Relaxed structures from a DFT study of interstitial O near the interface of amorphous HfO2 on amorphous SiO2

They can include metastable forms and reference structures, such as a clean host or a free molecule. Learned potentials proposed many of the starting structures, and made any amorphous part.

A periodic cell (Hf40O151Si35), relaxed in r2SCAN:
226
Lattice="11 0 0 0 11 0 0 0 24.3671" pbc="T T T"
O 7.09 3.761 0.037
Si 7.973 2.398 0.182
Hf 8.13 7.421 0.154
Hf 3.331 10.79 0.211
O 1.279 3.349 0.58
O 6.973 1.322 0.933
O 1.052 8.517 0.902
Hf 4.434 7.651 0.979
O 9.297 2.808 1.08
O 1.606 0.244 1.226
Hf 10.578 4.592 1.177
O 6.348 8.051 1.25
O 8.727 5.876 1.528
O 9.091 8.749 1.462
Hf 7.244 10.131 1.494
Hf 10.786 10.386 1.5
O 3.937 0.953 1.853
O 3.553 9.363 1.861
O 8.973 0.198 1.966
Hf 2.148 2.08 2.073
O 0.648 5.856 2.29
O 4.128 3.423 2.531
O 3.434 6.744 2.465
Hf 5.612 2.001 2.694
O 0.117 1.354 2.853
O 5.812 10.846 2.926
O 7.346 3.048 2.973
Hf 9.204 1.914 3.121
Hf 1.563 7.666 3.095
O 0.134 9.213 3.12
O 9.785 4.133 3.242
Hf 7.88 5.004 3.217
O 7.517 9.185 3.321
O 1.434 3.428 3.418
Hf 9.284 8.29 3.459
Hf 3.702 10.487 3.508
O 5.964 5.548 3.628
Hf 3.993 5.129 3.671
O 2.493 1.019 3.92
Hf 0.382 5.001 4.339
O 8.158 0.618 4.371
O 8.309 6.682 4.368
O 10.888 7.105 4.384
O 2.735 8.771 4.389
O 5.33 1.713 4.631
O 2.18 5.982 4.571
Hf 6.633 10.139 4.861
Hf 1.107 1.987 5.03
O 9.989 2.33 5.165
O 4.646 10.206 5.231
O 3.873 3.906 5.317
O 6.116 8.198 5.433
O 9.25 9.1 5.353
O 7.617 4.436 5.453
O 4.463 6.309 5.574
O 0.272 0.17 5.709
Hf 6.528 6.249 5.714
O 1.269 3.89 5.833
O 10.166 5.301 6.036
Hf 9.189 0.335 6.083
Hf 4.08 8.383 6.102
Hf 9.827 7.302 6.233
Hf 4.446 2.234 6.348
O 2.424 1.658 6.621
Hf 9.061 3.623 6.573
Hf 2.748 5.172 6.577
O 7.278 10.659 6.703
O 8.04 6.816 7.072
O 0.459 8.04 7.135
O 8.37 1.834 7.154
O 2.759 9.733 7.328
Hf 0.807 10.082 7.258
O 3.138 7.038 7.447
O 4.878 0.582 7.53
O 5.921 2.907 7.595
O 9.781 10.323 7.781
O 3.422 3.704 7.935
O 5.062 8.757 7.868
O 10.994 3.048 8.003
O 1.25 5.51 8.03
O 5.826 5.783 8.058
Hf 6.758 0.992 8.232
Hf 1.823 2.257 8.509
O 8.785 4.252 8.485
O 0.88 0.472 8.71
Hf 1.664 7.412 8.802
Hf 4.014 10.348 8.928
Hf 7.786 6.049 8.954
Hf 5.103 4.023 9.239
Hf 10.816 4.633 9.226
O 9.789 6.505 9.244
Hf 4.893 7.381 9.311
O 3.327 1.285 9.496
O 0.417 8.946 9.585
O 6.083 10.453 9.582
O 8.424 1.134 9.65
O 3.175 8.499 9.653
Hf 10.073 10.813 9.748
O 6.925 7.616 9.794
O 3.79 5.797 9.921
O 5.958 2.215 10.047
O 6.861 4.646 10.193
O 1.383 3.543 10.27
O 1.065 6.272 10.501
Hf 7.969 2.929 10.571
O 9.05 9.27 10.66
O 9.835 3.715 10.891
Hf 10.402 7.676 10.894
O 3.984 3.646 11.013
Hf 7.038 9.361 10.989
O 10.814 0.909 11.162
O 3.882 10.585 11.25
O 5.112 8.326 11.277
Hf 4.191 1.669 11.383
Hf 2.589 5.074 11.451
Hf 0.267 2.629 11.891
O 8.964 6.632 11.89
Si 4.168 9.302 12.188
O 7.336 10.899 12.154
O 2.362 1.88 12.326
O 7.841 2.451 12.434
O 0.351 7.891 12.579
O 5.423 1.565 12.904
Si 6.992 1.197 13.04
O 1.033 4.359 12.97
O 3.467 5.909 13.019
O 7.261 8.211 12.972
O 2.916 8.692 13.006
Si 8.388 7.05 13.318
O 5.207 9.743 13.39
Si 1.843 1.426 13.829
O 0.322 1.93 13.777
O 1.953 10.853 13.997
Si 0.057 7.606 14.131
Si 6.158 8.675 14.135
O 7.7 5.858 14.157
O 9.65 4.173 14.266
O 9.45 7.786 14.306
Si 0.249 4.567 14.426
Si 4.319 6.048 14.379
O 5.355 7.314 14.393
Si 2.298 9.347 14.37
O 7.447 0.922 14.568
O 5.067 4.62 14.604
O 0.439 6.147 14.672
O 2.808 2.151 14.881
O 0.967 8.651 14.947
Si 8.401 4.766 15.14
O 7.034 9.388 15.291
O 3.397 9.303 15.554
O 7.228 3.801 15.734
Si 7.652 10.855 15.739
O 0.705 3.867 15.81
O 3.503 6.31 15.776
Si 5.613 3.906 15.96
O 4.966 2.446 16.249
O 9.199 10.871 16.25
Si 3.419 1.997 16.366
O 9.102 5.469 16.414
O 0.325 1.394 16.83
O 3.157 0.513 16.913
O 6.803 0.301 17.035
Si 3.38 9.937 17.039
Si 0.908 2.915 17.096
O 5.077 4.797 17.227
Si 4.275 6.221 17.211
O 2.51 2.912 17.35
Si 10.028 0.611 17.44
O 5.478 7.293 17.393
O 4.791 9.765 17.735
Si 9.001 5.666 18.005
O 2.355 9.117 17.98
O 9.166 1.751 18.23
Si 6.184 10.369 18.179
O 3.202 6.569 18.375
O 7.776 6.589 18.379
O 0.179 3.418 18.456
O 10.351 6.373 18.527
O 7.097 9.067 18.486
Si 6.542 7.546 18.586
O 10.405 10.529 18.594
O 8.73 4.267 18.758
Si 9.716 3.038 19.061
Si 2.629 7.939 19.069
O 5.987 0.237 19.508
O 1.252 7.624 19.799
Si 10.728 7.151 19.884
O 5.922 7.216 20.045
O 9.792 8.461 20.097
Si 9.868 10.07 20.057
O 3.661 8.482 20.209
O 8.433 10.714 20.418
Si 7.052 0.514 20.672
O 9.743 2.781 20.671
O 7.276 2.099 20.752
Si 4.766 7.671 21.078
O 10.561 6.151 21.151
O 10.909 10.588 21.197
Si 8.431 2.813 21.63
O 4.001 6.409 21.728
O 7.965 4.315 21.976
O 6.39 0.052 22.059
O 5.47 8.598 22.216
O 1.115 2.454 22.286
O 5.355 4.34 22.546
Si 10.703 6.537 22.717
Si 0.233 10.899 22.731
O 1.131 7.352 22.841
O 2.772 4.3 22.888
Si 4.072 5.273 22.884
Si 6.187 9.799 23.022
O 0.321 1.509 23.085
O 8.512 2.003 23.054
Si 6.836 4.694 23.082
O 1.661 10.087 23.092
O 9.544 7.527 23.18
Si 2.086 2.989 23.518
O 6.965 6.229 23.466
O 10.675 5.261 23.716
Si 1.681 8.517 23.777
O 7.544 9.387 23.805
O 3.297 8.582 23.892
O 10.278 10.434 23.905
O 3.057 1.78 23.99
O 4.233 5.98 24.316
O 5.306 10.313 24.302

A periodic cell (Hf40O151Si35), relaxed in r2SCAN:
226
Lattice="11 0 0 0 11 0 0 0 24.3671" pbc="T T T"
O 5.297 10.037 0.012
O 6.947 3.645 0.06
Si 7.948 2.36 0.184
Hf 8.027 7.306 0.174
Hf 3.334 10.651 0.181
O 1.161 3.366 0.582
O 0.841 8.794 0.593
O 7.004 1.223 0.928
Hf 4.36 7.597 0.899
O 1.667 0.432 1.046
O 9.259 2.8 1.082
Hf 10.532 4.636 1.17
O 6.28 7.938 1.286
O 9.028 8.66 1.416
Hf 10.875 10.502 1.4
O 8.694 5.778 1.497
Hf 7.268 10.031 1.487
O 3.99 0.865 1.817
O 3.381 9.22 1.918
O 9.009 0.119 1.97
Hf 2.282 2.141 2.048
O 0.63 5.889 2.274
O 4.167 3.366 2.542
O 3.471 6.679 2.459
Hf 5.653 1.927 2.669
O 0.148 1.323 2.833
O 5.824 10.759 2.924
O 7.361 3.004 2.981
O 0.232 9.178 2.99
Hf 9.228 1.864 3.091
O 9.823 4.104 3.236
Hf 1.665 7.659 3.182
Hf 7.907 4.957 3.262
O 7.56 9.133 3.324
O 1.495 3.437 3.403
Hf 9.372 8.302 3.407
Hf 3.738 10.447 3.493
Hf 4.034 5.09 3.686
O 5.998 5.508 3.667
O 2.526 0.99 3.862
Hf 0.405 5 4.317
O 8.391 6.674 4.338
O 8.168 0.592 4.355
O 10.958 7.129 4.396
O 2.755 8.749 4.482
O 5.34 1.661 4.608
O 2.217 5.969 4.568
Hf 6.671 10.092 4.854
Hf 1.137 1.966 4.982
O 10.021 2.293 5.144
O 4.68 10.169 5.225
O 3.89 3.873 5.322
O 9.302 9.112 5.316
O 7.681 4.425 5.454
O 6.155 8.162 5.454
O 4.489 6.277 5.587
O 0.309 0.148 5.677
Hf 6.555 6.218 5.736
O 1.283 3.871 5.812
O 10.204 5.301 6.014
Hf 9.219 0.319 6.059
Hf 4.124 8.358 6.132
Hf 9.848 7.304 6.2
Hf 4.47 2.191 6.329
O 2.443 1.635 6.592
Hf 9.136 3.598 6.576
Hf 2.76 5.147 6.583
O 7.309 10.639 6.695
O 8.397 1.821 7.137
O 8.079 6.809 7.069
O 0.471 8.029 7.136
Hf 0.837 10.069 7.232
O 3.15 7.018 7.444
O 2.787 9.711 7.352
O 4.903 0.554 7.532
O 5.936 2.881 7.577
O 9.813 10.313 7.76
O 3.436 3.681 7.931
O 5.093 8.734 7.894
O 0.009 3.045 7.986
O 1.265 5.497 8.035
O 5.859 5.77 8.04
Hf 6.789 0.971 8.219
Hf 1.84 2.242 8.488
O 8.815 4.247 8.47
O 0.898 0.463 8.683
Hf 1.682 7.406 8.799
Hf 7.812 6.035 8.947
Hf 4.04 10.33 8.941
Hf 5.129 3.999 9.221
Hf 10.832 4.622 9.232
O 9.803 6.484 9.28
Hf 4.92 7.363 9.339
O 3.336 1.266 9.487
O 8.447 1.119 9.642
O 0.436 8.938 9.587
O 6.114 10.439 9.589
O 3.201 8.474 9.666
Hf 10.103 10.796 9.729
O 6.952 7.59 9.819
O 3.817 5.772 9.903
O 5.977 2.197 10.036
O 6.885 4.624 10.179
O 1.396 3.524 10.259
O 1.09 6.269 10.508
Hf 7.98 2.904 10.578
O 9.07 9.266 10.656
O 9.846 3.695 10.889
Hf 10.424 7.676 10.907
O 4.004 3.629 10.991
Hf 7.066 9.354 11.001
O 10.844 0.899 11.14
O 3.899 10.572 11.248
O 5.139 8.32 11.295
Hf 4.198 1.658 11.374
Hf 2.607 5.056 11.433
Hf 0.282 2.613 11.888
O 8.999 6.65 11.94
Si 4.191 9.298 12.199
O 7.351 10.893 12.173
O 2.38 1.884 12.327
O 7.845 2.439 12.444
O 0.367 7.952 12.584
O 5.423 1.561 12.897
O 1.049 4.353 12.96
O 3.505 5.909 12.971
O 7.282 8.231 13.008
O 2.943 8.69 13.023
Si 6.989 1.19 13.054
Si 8.418 7.082 13.361
O 5.222 9.752 13.403
Si 1.864 1.439 13.836
O 0.334 1.915 13.772
O 2.007 10.869 14.008
Si 0.081 7.644 14.133
O 9.659 4.176 14.245
O 7.731 5.895 14.21
Si 6.166 8.688 14.162
Si 4.33 6.05 14.346
O 9.479 7.835 14.338
Si 0.257 4.585 14.408
O 5.362 7.321 14.402
Si 2.337 9.36 14.385
O 7.403 0.933 14.597
O 5.086 4.627 14.584
O 0.448 6.167 14.629
O 2.804 2.201 14.884
O 1.004 8.667 14.963
Si 8.431 4.769 15.153
O 7.021 9.408 15.334
O 3.433 9.323 15.573
O 3.455 6.297 15.707
O 7.236 3.829 15.756
O 0.713 3.908 15.803
Si 7.626 10.884 15.784
Si 5.614 3.937 15.96
O 4.946 2.487 16.277
O 9.174 10.949 16.289
Si 3.393 2.037 16.378
O 9.199 5.422 16.417
O 3.089 0.546 16.891
O 0.282 1.478 16.867
O 6.794 0.32 17.096
Si 0.885 2.988 17.117
Si 3.354 9.975 17.05
O 5.072 4.865 17.196
Si 4.188 6.239 17.161
O 2.49 2.955 17.368
O 5.29 7.406 17.389
Si 9.982 0.709 17.482
O 4.738 9.875 17.797
Si 8.945 5.767 17.967
O 2.327 9.117 17.958
O 7.597 6.582 18.087
Si 6.155 10.401 18.242
O 9.129 1.872 18.261
O 3.082 6.522 18.31
O 0.15 3.526 18.47
O 10.169 6.65 18.518
Si 6.433 7.55 18.526
O 7.021 9.061 18.531
O 10.353 10.634 18.64
O 8.717 4.417 18.817
Si 2.592 7.914 19.023
Si 9.682 3.164 19.086
O 5.963 0.241 19.586
O 1.234 7.607 19.781
Si 10.681 7.273 19.911
O 5.902 7.117 19.999
O 3.666 8.424 20.141
Si 9.9 10.261 20.156
O 9.924 8.654 20.302
O 8.408 10.772 20.495
O 9.66 2.917 20.703
Si 7.006 0.517 20.768
O 7.189 2.107 20.827
Si 4.739 7.589 21.026
O 10.463 6.171 21.086
O 10.907 0.007 21.189
Si 8.336 2.884 21.65
O 3.927 6.342 21.651
O 7.753 4.341 22.023
O 6.349 10.992 22.142
O 5.447 8.507 22.175
O 5.118 4.253 22.637
Si 0.46 0.344 22.664
O 1.11 1.865 22.679
O 2.453 4.296 22.672
Si 10.625 6.531 22.662
O 1.006 7.439 22.688
Si 3.824 5.22 22.821
O 1.703 10.22 22.906
Si 6.165 9.679 23.033
O 8.539 2.067 23.052
Si 6.609 4.618 23.153
O 9.39 7.404 23.151
O 3.829 1.315 23.484
Si 1.877 3.03 23.495
O 6.708 6.144 23.599
Si 1.571 8.651 23.552
O 10.704 5.261 23.671
O 3.182 8.576 23.828
O 7.539 9.281 23.791
O 10.449 0.065 23.861
O 3.213 2.377 24.278
O 3.888 5.95 24.252

A periodic cell (Hf40O151Si35), relaxed in r2SCAN:
226
Lattice="11 0 0 0 11 0 0 0 24.3671" pbc="T T T"
O 7.122 3.744 0.049
Hf 8.098 7.413 0.127
Si 8.05 2.41 0.181
Hf 3.277 10.807 0.238
O 0.898 8.611 0.592
O 1.335 3.472 0.725
O 7.074 1.309 0.943
Hf 4.402 7.649 0.995
O 9.361 2.844 1.084
Hf 10.595 4.691 1.211
O 6.321 8.064 1.237
Hf 10.811 10.275 1.241
O 1.557 0.305 1.28
O 9.1 8.765 1.396
O 8.727 5.901 1.517
Hf 7.314 10.159 1.489
O 9.125 0.202 1.943
O 3.951 0.96 1.85
O 3.443 9.346 1.898
Hf 2.2 2.153 2.154
O 0.646 5.958 2.338
O 4.204 3.416 2.521
O 3.447 6.753 2.522
Hf 5.677 2.006 2.701
O 5.843 10.848 2.912
O 0.248 1.645 3.022
O 7.408 3.055 2.978
O 0.213 9.181 2.989
Hf 9.287 1.943 3.108
Hf 7.891 5.026 3.233
Hf 1.646 7.696 3.235
O 9.835 4.191 3.26
O 7.586 9.21 3.291
Hf 9.361 8.323 3.437
O 1.68 3.616 3.488
Hf 3.732 10.523 3.521
O 5.96 5.526 3.64
Hf 3.966 5.091 3.69
O 2.571 1.073 3.978
O 8.217 0.637 4.342
O 8.347 6.716 4.341
Hf 0.4 5.072 4.379
O 10.928 7.178 4.459
O 2.756 8.844 4.484
O 5.378 1.744 4.633
O 2.196 6.066 4.648
Hf 6.694 10.147 4.849
Hf 1.128 2.067 5.039
O 9.999 2.385 5.21
O 4.709 10.234 5.226
O 9.275 9.14 5.325
O 3.897 3.936 5.361
O 7.644 4.473 5.446
O 6.16 8.222 5.426
O 4.486 6.347 5.599
O 0.295 0.227 5.685
Hf 6.539 6.269 5.708
O 1.272 3.948 5.875
Hf 9.212 0.4 6.084
O 10.173 5.361 6.066
Hf 4.13 8.422 6.136
Hf 9.83 7.364 6.268
Hf 4.465 2.239 6.352
O 2.441 1.689 6.644
Hf 9.076 3.669 6.59
Hf 2.776 5.213 6.623
O 7.307 10.701 6.69
O 8.035 6.844 7.079
O 8.375 1.879 7.166
O 0.48 8.101 7.151
Hf 0.85 10.143 7.225
O 2.795 9.767 7.339
O 4.895 0.601 7.539
O 3.18 7.073 7.493
O 5.925 2.929 7.602
O 9.819 10.353 7.759
O 5.097 8.792 7.89
O 0.01 3.084 8.025
O 3.43 3.732 7.968
O 1.267 5.557 8.043
O 5.834 5.797 8.08
Hf 6.772 1.021 8.24
Hf 1.84 2.291 8.525
O 8.798 4.284 8.507
O 0.903 0.498 8.702
Hf 1.667 7.46 8.812
Hf 7.791 6.076 8.97
Hf 4.031 10.379 8.952
Hf 10.829 4.672 9.238
O 9.805 6.553 9.218
Hf 5.116 4.042 9.26
Hf 4.891 7.399 9.319
O 3.342 1.312 9.511
O 0.424 8.982 9.623
O 6.094 10.487 9.595
O 8.437 1.152 9.652
O 3.181 8.536 9.666
Hf 10.097 10.824 9.737
O 6.923 7.643 9.797
O 3.801 5.818 9.949
O 5.973 2.238 10.056
O 6.875 4.667 10.21
O 1.395 3.575 10.287
O 1.066 6.299 10.502
Hf 7.983 2.947 10.577
O 9.053 9.296 10.659
O 9.845 3.746 10.9
Hf 10.401 7.698 10.895
O 3.99 3.666 11.036
Hf 7.043 9.382 10.992
O 10.829 0.935 11.143
O 5.109 8.348 11.279
O 3.886 10.607 11.266
Hf 4.189 1.691 11.404
Hf 2.59 5.098 11.461
O 8.935 6.641 11.835
Hf 0.27 2.65 11.895
Si 4.16 9.314 12.194
O 7.333 10.907 12.171
O 2.358 1.883 12.34
O 7.856 2.458 12.439
O 0.339 7.847 12.593
O 5.43 1.589 12.914
Si 6.996 1.212 13.048
O 1.029 4.367 12.988
O 3.452 5.928 13.037
O 7.245 8.206 12.955
O 2.901 8.699 12.999
Si 8.36 7.025 13.273
O 5.194 9.742 13.404
Si 1.821 1.411 13.832
O 0.307 1.935 13.775
O 1.9 10.836 13.986
O 7.661 5.807 14.063
Si 0.033 7.574 14.143
Si 6.152 8.667 14.128
O 9.642 4.169 14.274
O 9.42 7.73 14.286
Si 0.241 4.553 14.444
Si 4.311 6.047 14.393
O 5.356 7.306 14.403
Si 2.266 9.337 14.366
O 7.434 0.932 14.578
O 5.037 4.605 14.602
O 0.428 6.13 14.716
O 2.793 2.102 14.898
O 0.937 8.636 14.947
Si 8.357 4.758 15.094
O 7.039 9.378 15.275
O 3.365 9.297 15.55
O 7.205 3.771 15.69
Si 7.654 10.842 15.724
O 0.689 3.834 15.819
O 3.508 6.307 15.797
Si 5.595 3.874 15.945
O 4.962 2.41 16.234
O 9.21 10.851 16.197
Si 3.419 1.959 16.377
O 8.978 5.535 16.366
O 0.34 1.343 16.822
O 6.82 0.264 17.037
O 3.18 0.482 16.951
Si 3.386 9.901 17.047
Si 0.907 2.871 17.095
O 5.065 4.75 17.224
Si 4.287 6.187 17.225
Si 10.044 0.54 17.411
O 2.509 2.881 17.352
O 5.516 7.228 17.4
O 4.81 9.702 17.715
Si 8.945 5.594 17.97
O 2.365 9.084 17.992
Si 6.202 10.312 18.165
O 9.191 1.646 18.253
O 0.171 3.364 18.449
O 3.226 6.541 18.397
O 10.341 6.212 18.486
O 7.769 6.506 18.503
O 7.123 9.012 18.463
O 10.388 10.399 18.512
O 8.675 4.145 18.615
Si 6.551 7.501 18.614
Si 9.7 2.981 19.026
Si 2.602 7.895 19.078
O 6.013 0.165 19.506
O 1.192 7.55 19.726
Si 10.68 7.041 19.822
O 9.684 8.316 19.956
Si 9.844 9.918 19.965
O 5.881 7.234 20.061
O 3.583 8.436 20.265
O 8.47 10.65 20.407
O 9.726 2.832 20.646
Si 7.089 0.455 20.659
O 7.308 2.039 20.735
O 10.509 6.094 21.131
Si 4.729 7.654 21.109
O 10.963 10.262 21.082
Si 8.424 2.814 21.61
O 4.003 6.372 21.767
O 0.932 1.455 21.914
O 7.883 4.295 21.947
O 6.413 0.028 22.05
O 5.441 8.589 22.238
Si 0.408 10.971 22.442
O 5.298 4.286 22.636
Si 10.704 6.555 22.672
O 1.142 7.372 22.654
O 0.608 2.512 22.865
O 2.701 4.275 22.895
Si 4.018 5.239 22.928
O 1.771 10.12 22.944
O 8.57 2.034 23.044
Si 6.149 9.806 23.033
Si 6.798 4.661 23.098
O 9.53 7.53 23.154
O 6.929 6.202 23.471
Si 1.99 3.023 23.622
Si 1.702 8.543 23.576
O 10.737 5.33 23.737
O 10.448 10.873 23.703
O 7.52 9.403 23.814
O 3.285 8.561 23.895
O 2.962 1.781 23.971
O 5.25 10.348 24.286
O 4.163 5.963 24.359

A periodic cell (Hf40O151Si35, charge +2), relaxed in r2SCAN:
226
Lattice="11 0 0 0 11 0 0 0 24.3671" pbc="T T T"
Si 7.992 2.447 0.121
Hf 8.055 7.27 0.253
Hf 3.306 10.501 0.29
O 1.152 3.464 0.564
O 0.988 8.865 0.616
O 6.98 1.355 0.839
O 1.682 0.527 0.907
Hf 4.375 7.472 0.929
O 9.268 2.887 1.07
O 6.306 7.766 1.199
Hf 10.347 4.794 1.257
O 9.113 8.723 1.295
Hf 7.307 10.125 1.4
Hf 10.877 10.544 1.373
O 3.959 0.921 1.745
O 8.587 5.937 1.776
O 8.984 0.196 1.852
O 3.509 9.276 1.908
Hf 2.197 2.185 2.049
O 0.578 5.92 2.264
O 4.091 3.391 2.487
O 3.389 6.675 2.456
Hf 5.625 1.969 2.646
O 0.134 1.315 2.715
O 5.868 10.816 2.859
O 7.35 2.998 3.01
O 0.178 9.185 2.962
Hf 9.222 1.895 3.071
O 9.803 4.146 3.204
Hf 1.614 7.686 3.244
O 7.535 9.094 3.159
Hf 9.334 8.242 3.339
O 1.443 3.435 3.43
Hf 7.825 4.95 3.474
Hf 3.784 10.523 3.527
Hf 3.972 5.085 3.717
O 5.928 5.491 3.708
O 2.466 0.993 3.817
O 8.194 0.568 4.285
Hf 0.372 5.008 4.359
O 10.918 7.143 4.383
O 2.757 8.822 4.438
O 5.174 1.66 4.536
O 8.363 6.701 4.452
O 2.167 5.994 4.581
Hf 6.738 10 4.809
Hf 1.132 1.967 5.021
O 10.02 2.316 5.099
O 9.179 9.123 5.221
O 4.754 10.155 5.198
O 3.831 3.874 5.321
O 7.657 4.438 5.535
O 6.146 8.12 5.453
O 4.434 6.282 5.622
O 0.285 0.144 5.658
O 1.247 3.887 5.832
Hf 6.494 6.204 5.901
Hf 9.196 0.321 6.031
O 10.164 5.33 6.019
Hf 4.101 8.375 6.147
Hf 9.755 7.333 6.19
Hf 4.431 2.193 6.348
O 2.412 1.639 6.599
Hf 2.727 5.156 6.629
O 7.279 10.652 6.637
Hf 9.183 3.583 6.655
O 8.377 1.82 7.106
O 0.417 8.036 7.101
O 8.048 6.853 7.15
Hf 0.811 10.066 7.23
O 2.77 9.731 7.323
O 3.074 7.045 7.426
O 4.868 0.547 7.516
O 5.911 2.872 7.566
O 9.771 10.295 7.717
O 3.414 3.666 7.927
O 5.066 8.707 7.891
O 10.961 3.067 7.966
O 5.852 5.765 8.027
O 1.233 5.487 8.057
Hf 6.756 0.964 8.207
Hf 1.804 2.241 8.527
O 8.784 4.252 8.501
O 0.835 0.482 8.658
Hf 1.621 7.409 8.798
Hf 4.015 10.326 8.95
Hf 7.799 6.045 9.021
Hf 5.103 3.984 9.244
Hf 10.799 4.626 9.281
O 9.785 6.477 9.316
Hf 4.873 7.362 9.376
O 3.295 1.247 9.483
O 8.407 1.121 9.618
O 3.155 8.475 9.649
O 0.395 8.95 9.556
O 6.076 10.434 9.575
Hf 10.048 10.795 9.709
O 6.9 7.585 9.848
O 3.802 5.749 9.89
O 5.944 2.184 10.028
O 6.848 4.615 10.199
O 1.359 3.501 10.253
O 1.068 6.276 10.525
Hf 7.941 2.886 10.602
O 9.024 9.265 10.64
O 9.814 3.669 10.9
Hf 10.401 7.704 10.932
O 3.964 3.608 10.984
Hf 7.025 9.356 11.021
O 10.802 0.881 11.119
O 5.084 8.319 11.298
O 3.86 10.56 11.261
Hf 4.162 1.64 11.395
Hf 2.573 5.042 11.45
Hf 0.251 2.576 11.913
O 8.996 6.652 11.954
Si 4.151 9.292 12.226
O 7.319 10.902 12.163
O 2.345 1.87 12.333
O 7.813 2.432 12.466
O 0.333 8.046 12.59
O 5.391 1.556 12.905
O 1.015 4.347 12.93
O 3.487 5.884 12.965
O 7.244 8.209 12.992
Si 6.955 1.182 13.074
O 2.929 8.663 13.069
Si 8.401 7.087 13.374
O 5.206 9.742 13.408
O 0.317 1.882 13.783
Si 1.853 1.417 13.854
O 2.025 10.851 14.018
Si 0.047 7.694 14.135
O 7.728 5.908 14.24
Si 6.137 8.658 14.162
O 9.644 4.181 14.274
O 9.446 7.875 14.338
Si 0.238 4.614 14.384
Si 4.3 6.025 14.352
O 5.326 7.299 14.406
Si 2.33 9.345 14.432
O 7.367 0.897 14.608
O 5.062 4.608 14.594
O 0.414 6.198 14.566
O 2.807 2.176 14.889
O 0.978 8.679 14.999
Si 8.42 4.78 15.189
O 7.012 9.356 15.328
O 3.411 9.295 15.634
O 3.397 6.272 15.694
O 7.217 3.849 15.789
O 0.762 3.951 15.755
Si 7.612 10.831 15.778
Si 5.59 3.927 15.976
O 4.949 2.462 16.287
O 9.169 10.905 16.258
Si 3.396 2.007 16.386
O 9.195 5.425 16.461
O 0.28 1.506 16.762
O 3.065 0.523 16.915
Si 0.9 3.005 17.049
O 6.773 0.233 17.092
Si 3.31 9.951 17.112
O 5.008 4.85 17.201
Si 4.101 6.207 17.16
Si 9.997 0.726 17.391
O 2.492 2.948 17.353
O 5.173 7.399 17.419
O 4.669 9.871 17.915
Si 8.865 5.758 18.002
O 2.261 9.084 18.006
O 9.113 1.891 18.131
O 7.46 6.482 18.064
O 2.977 6.469 18.304
Si 6.128 10.356 18.263
O 0.148 3.541 18.392
Si 6.34 7.492 18.534
O 9.997 6.723 18.618
O 6.957 8.993 18.581
O 10.434 10.718 18.595
O 8.722 4.402 18.864
Si 9.695 3.136 18.997
Si 2.497 7.849 19.041
O 6.012 0.261 19.576
O 1.152 7.506 19.839
O 5.818 7.04 20.012
Si 10.567 7.36 19.97
Si 9.991 10.39 20.115
O 3.559 8.335 20.185
O 9.942 8.796 20.337
O 8.513 10.924 20.451
O 9.753 2.765 20.595
Si 7.062 0.549 20.735
O 7.197 2.142 20.875
Si 4.672 7.535 21.036
O 0.044 0.073 21.152
O 10.199 6.388 21.238
Si 8.471 2.828 21.583
O 3.876 6.298 21.739
O 8.07 4.356 21.898
O 6.461 10.935 22.098
O 5.389 8.495 22.153
O 5.422 4.336 22.407
Si 0.554 0.344 22.651
O 1.183 1.881 22.748
O 0.4 4.558 22.714
Si 10.882 6.107 22.651
Si 4.075 5.117 22.827
O 1.03 7.276 22.823
O 2.868 3.972 22.851
Si 6.895 4.725 22.941
O 1.792 10.157 22.883
O 8.649 2.076 23.033
Si 6.184 9.634 22.968
Si 1.39 3.405 23.298
O 7.038 6.282 23.26
O 4.142 1.347 23.432
Si 1.623 8.579 23.548
O 7.551 9.172 23.737
O 10.505 10.99 23.799
O 3.228 8.442 23.854
O 3.956 2.419 24.016
O 9.916 6.153 23.984
O 7.128 3.824 24.295
O 4.199 5.791 24.286
O 5.337 10.12 24.307
